Relaxed crystal structures

Sr2AuIn3 (Cm), relaxed in r2SCAN:
{"group": "Cm", "cell": {"a": 11.62, "b": 4.902, "c": 7.959, "beta": 131.85}, "sites": [["Sr", "2a", 0, 0, 0], ["Sr", "2a", 0.0944, 0, 0.6004], ["Au", "2a", 0.3818, 0, 0.5911], ["In", "2a", 0.3853, 0, 0.2057], ["In", "2a", 0.7, 0, 1.0035], ["In", "2a", 0.7212, 0, 0.4125]]}

Sr2Au3Sb (Fmmm), relaxed in r2SCAN:
{"group": "Fmmm", "cell": {"a": 8.222, "b": 9.553, "c": 16.457}, "sites": [["Sr", "8f", 0.25, 0.25, 0.25], ["Sr", "8g", 0.235, 0, 0], ["Au", "8i", 0, 0, 0.1677], ["Au", "16m", 0, 0.2488, 0.0836], ["Sb", "8i", 0, 0, 0.336]]}

Sr2Zn3Ge (Pmm2), relaxed in r2SCAN:
{"group": "Pmm2", "cell": {"a": 4.31, "b": 4.538, "c": 7.671}, "sites": [["Sr", "1a", 0, 0, 0], ["Sr", "1c", 0.5, 0, 0.4827], ["Zn", "1b", 0, 0.5, 0.3204], ["Zn", "1b", 0, 0.5, 0.6527], ["Zn", "1d", 0.5, 0.5, 0.8284], ["Ge", "1d", 0.5, 0.5, 0.1566]]}

Sr2Zn3Ge (Cm), relaxed in r2SCAN:
{"group": "Cm", "cell": {"a": 11.08, "b": 4.554, "c": 7.666, "beta": 133.92}, "sites": [["Sr", "2a", 0, 0, 0], ["Sr", "2a", 0.079, 0, 0.5707], ["Ge", "2a", 0.3807, 0, 0.5759], ["Zn", "2a", 0.3662, 0, 0.173], ["Zn", "2a", 0.7015, 0, 0.9975], ["Zn", "2a", 0.708, 0, 0.3998]]}

Sr2Rh3Ga (R-3m), relaxed in r2SCAN:
{"group": "R-3m", "cell": {"a": 5.67, "c": 12.361}, "sites": [["Sr", "6c", 0, 0, 0.373], ["Rh", "9d", 0.5, 0, 0.5], ["Ga", "3a", 0, 0, 0]]}

Sr2Ru3Ga (R-3m), relaxed in r2SCAN:
{"group": "R-3m", "cell": {"a": 5.493, "c": 13.416}, "sites": [["Sr", "6c", 0, 0, 0.3759], ["Ru", "9d", 0.5, 0, 0.5], ["Ga", "3a", 0, 0, 0]]}

Sr2Rh3Sn (R-3m), relaxed in r2SCAN:
{"group": "R-3m", "cell": {"a": 5.793, "c": 12.753}, "sites": [["Sr", "6c", 0, 0, 0.3732], ["Rh", "9d", 0.5, 0, 0.5], ["Sn", "3a", 0, 0, 0]]}

Sr2Au3Sb (Imm2), relaxed in r2SCAN:
{"group": "Imm2", "cell": {"a": 4.702, "b": 8.212, "c": 8.348}, "sites": [["Sr", "4d", 0, 0.2582, 0], ["Au", "2a", 0, 0, 0.3303], ["Au", "2a", 0, 0, 0.6617], ["Au", "2b", 0, 0.5, 0.334], ["Sb", "2b", 0, 0.5, 0.6641]]}
